Relaxed point defects in K5GdO4 (Pmmn)

Each is one defect in a periodic cell, named by the atoms that it adds and removes. Nearby atoms may have rearranged, and its site needn't be the most stable one. Unless it was free, the lattice is the bulk crystal's, which may come from another functional.

One interstitial O atom (Gd2K10O9, net moment 14 μB), relaxed in r2SCAN with the lattice free:
21
Lattice="0.0113 0.0236 6.3432 8.4057 0.2968 6.3577 0.2976 8.5167 6.3767" pbc="T T T"
K 0.157 3.714 4.711
K 4.151 0.758 4.817
O 1.681 0.27 5.676
O 2.219 4.67 6.108
O 6.322 0.601 6.485
K 2.248 2.212 7.551
Gd 6.398 2.459 7.665
K 4.079 5.031 7.935
K 0.557 8.091 7.893
K 0.192 4.83 7.954
O 8.265 2.503 8.784
O 4.605 2.341 8.914
O 0.449 6.436 10.109
O 4.142 6.534 10.196
K 7.919 0.835 10.793
K 4.551 3.977 11.012
Gd 2.291 6.542 11.296
K 6.502 6.638 11.53
O 6.419 4.336 12.849
O 2.888 8.109 13.024
K 4.853 8.179 14.581
